Relaxed point defects in Ca2Zr7O16 (R-3)

Each is one defect in a periodic cell, named by the atoms that it adds and removes. Nearby atoms may have rearranged, and its site needn't be the most stable one. Unless it was free, the lattice is the bulk crystal's, which may come from another functional.

Zr in place of one O atom (Ca6O47Zr22, charge +5, atomic moments summing to 0.8 μB), loosely relaxed in r2SCAN:
75
Lattice="-3.1839 -1.8382 -8.8384 9.5517 -5.5147 0 0 -11.0294 0" pbc="T T T"
Ca 6.345 -14.64 -8.821
Ca -3.161 -5.569 -8.827
Ca -0.032 -3.685 -8.834
Zr -2.986 -12.874 -8.717
Ca 2.992 -9.596 -8.673
Ca 2.906 -5.261 -8.558
O 4.355 -7.306 -8.04
O 0.912 -8.967 -7.868
O 4.067 -14.459 -7.793
O 1.352 -12.925 -7.807
O 4.079 -11.383 -7.792
O -2.301 -11.211 -7.819
O -1.822 -7.34 -7.825
O -2.235 -3.402 -7.761
O 0.825 -5.733 -7.71
O 3.178 -9.224 -6.455
O 6.347 -14.679 -6.382
O -0.043 -11.049 -6.379
O 6.378 -11.007 -6.409
O 3.131 -5.487 -6.306
O -0.047 -3.638 -6.189
Zr 3.933 -7.368 -5.966
Zr 4.334 -14.851 -5.86
Zr 7.171 -12.845 -5.869
Zr 4.376 -10.838 -5.865
Zr 1.156 -9.405 -5.896
Zr 0.846 -12.83 -5.845
Zr -2.037 -10.783 -5.844
Zr -2.053 -3.905 -5.77
Zr 1.142 -5.301 -5.745
O 5.448 -5.799 -5.382
O 4.976 -12.866 -5.301
O -0.926 -8.877 -5.348
O 5.39 -8.874 -5.279
O 1.791 -7.437 -5.279
O 2.268 -14.36 -5.18
O 2.319 -11.246 -5.223
O -0.902 -5.799 -5.142
O -1.5 -1.798 -5.115
O 0.95 -9.467 -3.657
O 3.996 -7.196 -3.735
O 4.344 -14.843 -3.57
O 7.163 -12.875 -3.578
O 0.787 -12.64 -3.598
O 4.56 -10.944 -3.638
O 7.307 -9.534 -3.58
O 1.417 -5.435 -3.588
O 7.243 -15.999 -3.508
Zr 5.203 -5.626 -3.272
Zr -0.985 -8.872 -3.234
Zr 5.098 -12.884 -3.107
Zr 2.336 -11.01 -3.061
Zr 5.183 -8.982 -3.06
Zr 8.399 -7.735 -3.083
Zr 2.001 -7.548 -3.046
Zr -0.795 -5.532 -2.974
Zr 1.998 -3.412 -3.014
O 3.139 -12.796 -2.477
O 3.177 -9.197 -2.489
O 6.383 -7.271 -2.48
O 0.038 -7.328 -2.432
O 0.018 -3.722 -2.393
Zr 7.23 -5.557 -1.365
O 8.523 -15.04 -1.254
O 2.37 -7.003 -1.151
O 5.509 -12.723 -1.145
O 8.174 -11.078 -1.06
O 1.78 -10.998 -1.071
O 5.462 -9.508 -1.126
O 8.636 -7.038 -1.091
O 5.155 -5.247 -1.119
O 2.344 -3.902 -1.084
Ca 3.138 -9.17 -0.053
Zr 6.35 -11.085 -0.049
Zr 3.168 -5.467 -0.001

Zr in place of one O atom (Ca6O47Zr22, charge -1, atomic moments summing to 0.6 μB), loosely relaxed in r2SCAN:
75
Lattice="-3.1839 -1.8382 -8.8384 9.5517 -5.5147 0 0 -11.0294 0" pbc="T T T"
Zr 3.196 -12.866 -8.819
Ca 6.382 -11.054 -8.78
Ca 3.199 -9.213 -8.832
Zr -0.001 -7.369 -8.793
Zr 6.363 -7.344 -8.814
Ca 3.213 -5.515 -8.76
Ca 0.002 -10.995 -8.73
O 4 -14.484 -7.772
O 1.36 -12.76 -7.793
O -2.228 -11.293 -7.796
O 4.541 -7.309 -7.753
O -1.782 -7.225 -7.769
O 1.037 -5.853 -7.792
O -2.315 -3.451 -7.796
O 4.197 -11.397 -7.746
O 0.728 -8.952 -7.707
O 6.364 -14.575 -6.574
O 3.075 -9.302 -6.604
O 0.09 -3.739 -6.539
O 0.01 -11.026 -6.29
O 6.369 -11.049 -6.328
O 3.209 -5.54 -6.287
Zr -1.993 -10.637 -5.897
Zr 3.802 -7.503 -5.871
Zr -1.887 -3.97 -5.896
Zr 4.35 -14.875 -5.808
Zr 0.846 -12.883 -5.822
Zr 7.16 -12.834 -5.81
Zr 4.335 -10.833 -5.788
Zr 1.19 -9.45 -5.752
Zr 1.235 -5.307 -5.831
O 5.246 -9.02 -5.3
O 2.237 -14.396 -5.221
O 4.993 -12.94 -5.185
O 2.35 -11.349 -5.21
O -0.999 -8.842 -5.186
O 1.696 -7.431 -5.246
O -0.807 -5.752 -5.214
O 5.545 -5.405 -5.175
O -1.15 -2.024 -5.247
Zr 6.36 -7.327 -4.54
O 7.317 -9.36 -3.667
O 4.145 -7.14 -3.661
O 7.649 -16.55 -3.637
O 0.893 -12.661 -3.558
O 7.192 -12.602 -3.606
O 0.888 -9.574 -3.562
O 1.4 -5.427 -3.626
O 4.563 -11 -3.54
O 4.115 -3.923 -3.521
Zr 2.04 -7.619 -3.062
Zr 8.364 -14.493 -3.013
Zr 5.162 -13.055 -2.976
Zr 2.374 -11.011 -3.013
Zr -0.795 -5.529 -3.039
Zr 2.027 -3.458 -2.978
Zr 5.07 -9.065 -2.937
Zr 8.488 -7.588 -2.928
Zr 5.506 -5.393 -2.897
O 0.016 -7.361 -2.563
O 3.18 -12.839 -2.47
O 6.396 -14.637 -2.328
O 0.023 -3.746 -2.337
O 3.12 -9.198 -2.192
O 8.703 -14.945 -1.054
O 1.741 -11.135 -1.066
O 8.156 -11.133 -1.096
O 2.227 -6.977 -1.123
O 5.388 -12.54 -1.034
O 5.596 -9.329 -1.024
O 8.494 -7.077 -0.999
O 5.086 -5.694 -0.982
O 2.364 -3.884 -1.038
Ca 0.018 -7.331 -0.08
Ca 3.188 -12.857 -0.046

Zr in place of one O atom (Ca6O47Zr22, charge -3, atomic moments summing to 0.6 μB), loosely relaxed in r2SCAN:
75
Lattice="-3.1839 -1.8382 -8.8384 9.5517 -5.5147 0 0 -11.0294 0" pbc="T T T"
Zr 3.2 -12.856 -8.837
Zr -0.003 -7.364 -8.788
Zr 6.358 -7.352 -8.808
Ca 0.027 -10.966 -8.678
Ca 6.358 -11.024 -8.713
Ca 3.205 -5.535 -8.729
O 3.999 -14.499 -7.79
O 1.376 -12.736 -7.783
O -2.205 -11.314 -7.789
O -1.806 -7.194 -7.788
O 1.05 -5.878 -7.763
O -2.336 -3.45 -7.771
O 4.212 -11.416 -7.737
O 0.71 -8.937 -7.679
O 4.531 -7.314 -7.743
O 3.07 -9.321 -6.677
O 6.382 -14.589 -6.603
O 0.092 -3.732 -6.65
O 0.036 -11.022 -6.263
O 6.372 -11.032 -6.282
O 3.214 -5.552 -6.25
Zr -1.97 -10.661 -5.883
Zr -1.83 -3.976 -5.858
Zr 4.364 -14.884 -5.821
Zr 0.829 -12.916 -5.813
Zr 7.15 -12.84 -5.812
Zr 4.315 -10.8 -5.759
Zr 3.765 -7.545 -5.834
Zr 1.219 -5.272 -5.795
Zr 1.23 -9.452 -5.714
O 2.274 -14.379 -5.253
O 5.272 -8.998 -5.33
O 1.662 -7.42 -5.252
O -0.801 -5.825 -5.26
O -1.204 -1.975 -5.315
O 5.001 -12.952 -5.196
O 2.357 -11.394 -5.22
O -1.015 -8.856 -5.176
O 5.567 -5.386 -5.166
Zr 6.347 -7.315 -4.531
O 7.297 -9.367 -3.657
O 7.646 -16.558 -3.619
O 0.873 -12.637 -3.574
O 7.187 -12.617 -3.618
O 4.133 -7.1 -3.643
O 1.461 -5.459 -3.594
O 4.599 -11.014 -3.54
O 0.852 -9.587 -3.541
O 4.124 -3.915 -3.542
Zr 2.055 -7.66 -3.073
Zr -0.751 -5.461 -3.082
Zr 8.357 -14.468 -3.007
Zr 5.154 -13.06 -2.984
Zr 2.384 -10.973 -3.048
Zr 5.018 -9.057 -2.965
Zr 1.988 -3.461 -3.019
Zr 5.504 -5.387 -2.893
Zr -1.038 -2.115 -2.941
O 0.018 -7.343 -2.582
O 3.162 -12.832 -2.525
O 6.391 -14.629 -2.298
O 0.05 -3.744 -2.174
O 3.108 -9.217 -2.093
O 1.701 -11.174 -1.09
O 8.124 -11.146 -1.131
O 2.227 -6.986 -1.103
O 2.447 -3.888 -1.077
O 8.704 -14.927 -1.039
O 5.351 -12.528 -1.038
O 5.594 -9.333 -1.038
O 8.485 -7.066 -1.015
O 5.092 -5.699 -0.973
Ca 3.163 -12.847 -0.106
Ca 0.02 -7.312 -0.112
Ca 6.392 -7.378 -0.04

Zr in place of one Ca atom (Ca5O48Zr22, charge +2), loosely relaxed in r2SCAN:
75
Lattice="-3.1839 -1.8382 -8.8384 9.5517 -5.5147 0 0 -11.0294 0" pbc="T T T"
Zr 3.191 -12.831 -8.834
Ca 0.016 -10.995 -8.821
Ca 6.324 -11.026 -8.83
Zr 0.024 -7.373 -8.836
Zr 6.331 -7.366 -8.828
Ca 3.204 -5.543 -8.826
Zr 3.196 -9.187 -8.684
O 4.03 -14.36 -7.757
O 1.367 -12.773 -7.8
O 4.103 -11.104 -7.845
O 1.065 -9.026 -7.844
O 4.378 -7.438 -7.844
O -1.717 -7.325 -7.756
O 0.99 -5.827 -7.802
O -2.364 -3.458 -7.793
O -2.319 -11.395 -7.745
O 3.183 -9.188 -6.502
O -0.003 -3.677 -6.464
O 6.37 -14.704 -6.404
O -0.021 -11.017 -6.361
O 6.365 -11.049 -6.355
O 3.207 -5.505 -6.361
Zr 4.365 -14.908 -5.81
Zr 0.793 -12.866 -5.842
Zr 7.205 -12.864 -5.811
Zr -2.005 -10.824 -5.804
Zr 4.405 -10.801 -5.787
Zr 1.163 -9.428 -5.786
Zr 3.969 -7.322 -5.778
Zr 1.19 -5.296 -5.842
Zr -1.995 -3.904 -5.835
O 2.2 -14.398 -5.243
O 4.98 -12.915 -5.236
O 2.342 -11.212 -5.232
O -0.941 -8.877 -5.24
O 5.353 -8.895 -5.226
O 1.841 -7.45 -5.237
O 5.516 -5.765 -5.224
O -0.828 -5.74 -5.241
O -1.372 -1.928 -5.231
O 7.738 -16.43 -3.614
O 7.221 -12.653 -3.624
O 0.819 -12.632 -3.641
O 4.568 -10.932 -3.611
O 0.97 -9.483 -3.597
O 7.36 -9.525 -3.616
O 3.983 -7.125 -3.589
O 1.361 -5.448 -3.626
O 4.171 -3.992 -3.634
Zr 2.019 -3.47 -3.052
Zr 8.356 -14.475 -2.998
Zr 5.177 -13.056 -3.038
Zr 2.349 -11.046 -3.027
Zr 5.161 -8.951 -3.01
Zr 1.981 -7.582 -2.987
Zr 8.355 -7.604 -3.032
Zr -0.791 -5.508 -3.01
Zr 5.584 -5.505 -3.019
O 6.367 -7.349 -2.77
O 3.181 -12.868 -2.522
O -0.007 -7.347 -2.462
O 6.33 -14.687 -2.372
O 3.183 -9.228 -2.372
O 0.033 -3.653 -2.384
O 5.42 -12.411 -1.127
O 1.672 -11.16 -1.119
O 2.462 -4.011 -1.14
O 8.642 -14.957 -1.037
O 8.192 -11.026 -1.043
O 8.278 -7.188 -0.957
O 2.259 -7.1 -1.027
O 5.27 -5.783 -0.951
O 5.553 -9.086 -0.95
Ca 3.184 -12.87 -0.036
Ca 9.544 -12.863 -0.006

Zr in place of one Ca atom (Ca5O48Zr22, charge +1, atomic moments summing to 0.6 μB), loosely relaxed in r2SCAN:
75
Lattice="-3.1839 -1.8382 -8.8384 9.5517 -5.5147 0 0 -11.0294 0" pbc="T T T"
Zr 3.191 -12.824 -8.832
Ca 0.017 -10.976 -8.775
Ca 6.319 -11.033 -8.816
Zr 0.019 -7.377 -8.834
Zr 6.333 -7.364 -8.826
Ca 3.208 -5.547 -8.812
Zr 3.184 -9.192 -8.733
O 4.021 -14.363 -7.75
O 1.358 -12.77 -7.808
O 4.114 -11.124 -7.848
O 1.038 -9.016 -7.841
O 4.389 -7.429 -7.847
O -1.726 -7.312 -7.754
O 0.993 -5.816 -7.813
O -2.356 -3.467 -7.805
O -2.294 -11.397 -7.743
O 3.18 -9.194 -6.607
O -0.002 -3.676 -6.467
O 6.371 -14.705 -6.418
O -0.007 -11.006 -6.333
O 6.351 -11.044 -6.341
O 3.212 -5.522 -6.348
Zr 4.366 -14.917 -5.806
Zr 0.797 -12.864 -5.84
Zr 7.194 -12.861 -5.804
Zr -1.997 -10.817 -5.797
Zr 4.376 -10.758 -5.763
Zr 1.22 -9.423 -5.759
Zr 3.943 -7.377 -5.758
Zr 1.193 -5.298 -5.846
Zr -1.997 -3.905 -5.837
O 2.35 -11.284 -5.258
O 5.412 -8.86 -5.258
O 1.78 -7.418 -5.267
O 2.205 -14.404 -5.247
O 4.991 -12.924 -5.222
O -0.954 -8.877 -5.226
O 5.522 -5.755 -5.215
O -0.834 -5.74 -5.246
O -1.369 -1.923 -5.235
O 7.739 -16.437 -3.605
O 7.225 -12.652 -3.614
O 0.816 -12.649 -3.644
O 4.604 -10.941 -3.587
O 0.94 -9.512 -3.575
O 7.377 -9.52 -3.623
O 3.979 -7.075 -3.56
O 1.353 -5.435 -3.631
O 4.169 -3.988 -3.627
Zr 2.373 -11.011 -3.05
Zr 2.015 -3.462 -3.053
Zr 8.356 -14.474 -2.998
Zr 5.178 -13.06 -3.032
Zr 5.107 -8.944 -3.046
Zr 2.004 -7.624 -3.015
Zr 8.352 -7.612 -3.039
Zr -0.78 -5.511 -3.017
Zr 5.584 -5.507 -3.026
O 6.358 -7.36 -2.757
O 3.181 -12.855 -2.532
O 0.009 -7.354 -2.482
O 6.333 -14.691 -2.369
O 0.031 -3.655 -2.369
O 3.182 -9.234 -2.246
O 5.42 -12.423 -1.116
O 1.643 -11.179 -1.146
O 2.463 -3.997 -1.138
O 8.645 -14.943 -1.027
O 8.195 -11.045 -1.048
O 5.565 -9.094 -0.962
O 8.279 -7.184 -0.963
O 2.246 -7.075 -1.043
O 5.262 -5.779 -0.955
Ca 3.177 -12.863 -0.044
Ca 0 -7.344 -0.018

One O vacancy (Ca12O95Zr42, charge +2), loosely relaxed in r2SCAN:
149
Lattice="6.3678 -11.0294 0 -3.1839 -9.1912 8.8384 -9.5517 -1.8382 -8.8384" pbc="T T T"
Zr -9.54 -1.845 -8.832
O -5.494 -8.96 -7.788
O -8.669 -3.441 -7.783
O -6.38 -11.038 -6.357
O -3.2 -9.191 -6.424
O -6.365 -3.68 -6.395
O -9.541 -5.518 -6.347
Zr -5.551 -12.86 -5.836
Zr -2 -10.818 -5.838
Zr -5.211 -9.417 -5.831
Zr -8.735 -7.348 -5.822
Zr -5.22 -5.336 -5.83
Zr -8.374 -3.898 -5.829
O -4.155 -14.394 -5.25
O -1.385 -12.932 -5.254
O -4.03 -11.259 -5.253
O -7.333 -8.884 -5.233
O -4.586 -7.436 -5.246
O -7.215 -5.761 -5.228
O -2.315 -7.061 -3.699
O -4.997 -16.467 -3.62
O -2.222 -15.014 -3.623
O -5.541 -12.625 -3.633
O 0.84 -12.637 -3.63
O -8.184 -10.952 -3.608
O -1.806 -10.944 -3.632
O -5.406 -9.493 -3.617
O 0.97 -9.501 -3.629
O -8.711 -7.112 -3.607
O -5 -5.426 -3.617
O -2.275 -3.974 -3.534
Zr -4.384 -14.485 -3.051
Zr -3.997 -11.016 -3.051
Zr -7.563 -13.077 -3.028
Zr -1.202 -13.079 -3.047
Zr 2.367 -11.052 -3.04
Zr -7.545 -8.966 -3.017
Zr -1.181 -8.969 -3.03
Zr -10.734 -7.552 -3.017
Zr -4.383 -7.534 -3.037
Zr -7.192 -5.509 -3.01
Zr -0.818 -5.511 -3.01
Zr -4.373 -3.451 -2.976
O -6.404 -14.715 -2.485
O -3.197 -12.86 -2.544
O -3.181 -9.153 -2.494
O -0.017 -7.367 -2.499
O -6.37 -7.34 -2.495
O -3.173 -1.819 -2.502
O -0.017 -14.697 -2.438
O -9.542 -9.17 -2.407
O -4.131 -18.055 -1.065
O -7.752 -16.591 -1.088
O -4.082 -14.938 -1.092
O -0.961 -12.578 -1.092
O 1.769 -11.067 -1.088
O -4.532 -11.043 -1.091
O -7.218 -9.449 -1.062
O -4.112 -7.052 -1.088
O -1.356 -5.538 -1.071
O -0.928 -1.566 -1.069
O -1.364 -16.536 -1.033
O -7.259 -12.611 -1.047
O -10.871 -11.064 -1.023
O -0.937 -9.451 -1.047
O 2.231 -7.137 -1.036
O -4.086 -3.882 -1.033
Ca -3.19 -12.858 -0.141
Ca -6.379 -18.392 -0.031
Zr -3.202 -16.512 -0.01
Ca -6.363 -14.718 -0.02
Ca -0.009 -14.676 -0.006
Ca -9.539 -12.885 0.001
Ca 3.193 -12.86 -0.019
Zr -6.34 -11.028 -0.015
Zr -0.024 -11.042 -0.016
Ca -9.541 -9.184 -0.001
Ca -3.197 -9.184 -0.02
Ca 3.178 -9.211 -0.008
Ca -0.018 -7.361 0.004
Ca -6.359 -7.329 -0.022
Zr -3.178 -5.501 -0.007
Zr 3.175 -5.535 -0.002
Ca 0.005 -3.681 0.001
O 4.552 -10.989 1.049
O -5.424 -20.494 1.052
O -2.312 -18.092 1.074
O -5.012 -16.487 1.054
O -8.628 -15.007 1.054
O -2.357 -14.832 1.117
O -5.305 -12.597 1.117
O 0.864 -12.625 1.053
O -1.897 -11.164 1.121
O -8.143 -11.012 1.074
O -5.408 -9.465 1.052
O 0.896 -9.5 1.078
O -2.301 -7.089 1.054
O -4.994 -5.491 1.053
O 1.36 -5.493 1.059
O -2.23 -3.956 1.054
O 3.192 -12.872 2.416
O 0.001 -7.358 2.449
O -6.365 -7.338 2.437
O -3.183 -20.218 2.478
O -6.401 -14.729 2.483
O 0.032 -14.71 2.477
O -3.184 -9.151 2.481
Zr -2.013 -18.619 3.006
Zr -5.612 -16.577 2.98
Zr 0.86 -16.532 3.008
Zr 4.399 -14.499 3.008
Zr 1.239 -13.101 2.978
Zr -8.758 -11.015 3.006
Zr 1.208 -8.973 3.017
Zr -5.181 -8.92 2.981
Zr -2 -7.524 3.009
Zr -1.927 -14.672 3.087
Zr -5.381 -13.055 3.085
Zr -2.247 -10.872 3.087
O -4.151 -18.049 3.579
O -1.375 -16.62 3.598
O 2.36 -14.953 3.587
O -3.967 -14.565 3.553
O -1.323 -12.698 3.558
O -7.338 -12.556 3.605
O -4.263 -11.339 3.554
O 1.782 -11.114 3.591
O -7.189 -9.446 3.579
O -0.837 -9.428 3.612
O -4.132 -7.024 3.592
O -1.373 -5.575 3.604
O 0.905 -13.182 5.141
O -4.955 -9.172 5.135
O 0.831 -16.326 5.218
O -2.193 -7.664 5.224
O -1.786 -14.701 5.305
O -2.297 -10.749 5.31
Zr 2.03 -18.187 5.808
Zr 2.348 -14.728 5.799
Zr -1.184 -12.668 5.833
Zr -4.351 -11.245 5.829
Zr -1.186 -16.781 5.86
Zr -0.799 -9.19 5.875
O 3.18 -16.547 6.312
O 0.03 -18.43 6.377
O -3.181 -12.872 6.378
O 0.019 -11.047 6.352
O 2.335 -18.645 7.751
O -0.894 -13.129 7.771

Ca in place of one Zr atom (Ca13O96Zr41, charge -2), relaxed in r2SCAN:
150
Lattice="6.3678 -11.0294 0 -3.1839 -9.1912 8.8384 -9.5517 -1.8382 -8.8384" pbc="T T T"
Zr -3.184 -12.871 -8.823
Zr -6.356 -7.367 -8.835
O -5.506 -8.961 -7.751
O -8.646 -3.453 -7.821
O -3.196 -9.205 -6.371
O -6.356 -3.676 -6.404
O -6.357 -11.043 -6.318
O -9.535 -5.534 -6.344
Zr -5.53 -12.878 -5.773
Zr -1.977 -10.81 -5.809
Zr -5.188 -9.427 -5.79
Zr -8.734 -7.362 -5.825
Zr -5.176 -5.302 -5.823
Zr -8.377 -3.897 -5.832
O -4.101 -14.391 -5.367
O -1.359 -12.918 -5.265
O -7.181 -5.792 -5.252
O -3.999 -11.276 -5.222
O -7.335 -8.885 -5.227
O -4.557 -7.427 -5.218
O -5.089 -16.569 -3.661
O -2.058 -14.972 -3.692
O 0.852 -12.626 -3.612
O -5.608 -12.487 -3.625
O -8.208 -10.916 -3.612
O -1.762 -10.939 -3.634
O -5.405 -9.476 -3.602
O 0.976 -9.504 -3.598
O -8.72 -7.098 -3.614
O -2.348 -7.117 -3.585
O -4.985 -5.427 -3.609
O -2.206 -3.988 -3.601
Ca -4.298 -14.549 -2.986
Zr -7.523 -13.097 -2.999
Zr -1.191 -13.072 -3.023
Zr -4.011 -11.087 -3.007
Zr 2.377 -11.037 -3.019
Zr -1.187 -8.977 -3.012
Zr -7.567 -8.946 -3.016
Zr -4.378 -7.582 -3.01
Zr -10.776 -7.546 -3.031
Zr -7.154 -5.492 -3.025
Zr -0.801 -5.524 -3.011
Zr -4.363 -3.449 -3.011
O 0.001 -7.358 -2.5
O -6.365 -7.34 -2.501
O -3.177 -1.836 -2.505
O -6.475 -14.725 -2.387
O 0.038 -14.696 -2.378
O -3.102 -12.785 -2.425
O -9.566 -9.17 -2.429
O -3.185 -9.21 -2.436
O -4.137 -18.066 -1.079
O -1.396 -16.566 -1.089
O -10.917 -11.061 -1.07
O 1.834 -11.076 -1.058
O -7.263 -9.394 -1.053
O -0.867 -9.434 -1.055
O -4.129 -7.072 -1.055
O 2.234 -7.085 -1.056
O -1.353 -5.56 -1.054
O -4.016 -3.916 -1.058
O -0.952 -1.558 -1.057
O -7.748 -16.645 -1.045
O -0.882 -12.595 -1.045
O -7.333 -12.541 -1.045
O -4.577 -11.036 -1.041
O -4.111 -14.876 -0.783
Ca -6.373 -18.387 0.009
Zr -3.223 -16.484 -0.002
Ca -6.337 -14.696 -0.012
Ca 0.003 -14.691 0.017
Ca -9.552 -12.857 -0.007
Ca -3.2 -12.868 -0.021
Ca 3.195 -12.865 0.018
Zr -6.385 -11.003 0.005
Zr 0.009 -11.044 0.006
Ca -9.557 -9.158 -0.001
Ca -3.195 -9.192 -0.001
Ca 3.192 -9.208 0.021
Ca 0.013 -7.367 0.002
Ca -6.39 -7.328 0
Zr -3.174 -5.51 0.013
Ca 0.009 -3.686 0.009
O -5.416 -20.498 1.059
O -2.296 -18.147 1.068
O -5.028 -16.585 1.103
O -8.605 -14.997 1.064
O -2.167 -15.023 1.107
O -5.535 -12.574 1.103
O 0.889 -12.629 1.074
O -8.213 -10.96 1.063
O -1.813 -10.983 1.069
O 4.55 -10.983 1.068
O 0.969 -9.486 1.066
O -5.428 -9.441 1.066
O -2.301 -7.125 1.058
O -5.003 -5.465 1.06
O 1.355 -5.49 1.051
O -2.233 -3.964 1.073
O -3.197 -12.874 2.426
O 0.017 -7.381 2.422
O -6.36 -7.337 2.444
O -3.176 -20.204 2.509
O -6.36 -14.706 2.51
O 0.002 -14.7 2.527
O 3.179 -12.865 2.461
O -3.187 -9.195 2.504
Zr -1.998 -18.587 3.007
Zr -5.567 -16.546 3.034
Zr 0.817 -16.523 3.029
Zr -1.992 -14.49 3.031
Zr 4.397 -14.471 3.044
Zr -5.193 -13.083 3.028
Zr 1.185 -13.093 3.039
Zr -8.746 -11.016 3.018
Zr -2.381 -11.028 3.019
Zr -5.173 -8.962 3.019
Zr 1.206 -8.996 3.032
Zr -1.983 -7.587 3.014
O -4.144 -18.054 3.617
O -1.378 -16.615 3.622
O -4.021 -14.944 3.625
O 2.331 -14.946 3.588
O -0.991 -12.554 3.607
O -7.335 -12.549 3.619
O -4.558 -11.103 3.618
O 1.782 -11.112 3.626
O -7.196 -9.421 3.607
O -0.842 -9.437 3.603
O -4.145 -7.041 3.608
O -1.346 -5.623 3.579
O 0.831 -16.33 5.225
O -1.805 -14.637 5.247
O 0.921 -13.221 5.206
O -2.349 -10.79 5.232
O -4.989 -9.119 5.23
O -2.218 -7.666 5.22
Zr 2 -18.167 5.824
Zr -1.193 -16.77 5.826
Zr 2.375 -14.706 5.821
Zr -1.166 -12.646 5.821
Zr -4.37 -11.248 5.827
Zr -0.801 -9.188 5.822
O 0.007 -11.028 6.326
O 0.002 -18.39 6.415
O 3.162 -16.571 6.37
O -3.177 -12.869 6.41
O 2.302 -18.646 7.777
O -0.864 -13.114 7.778
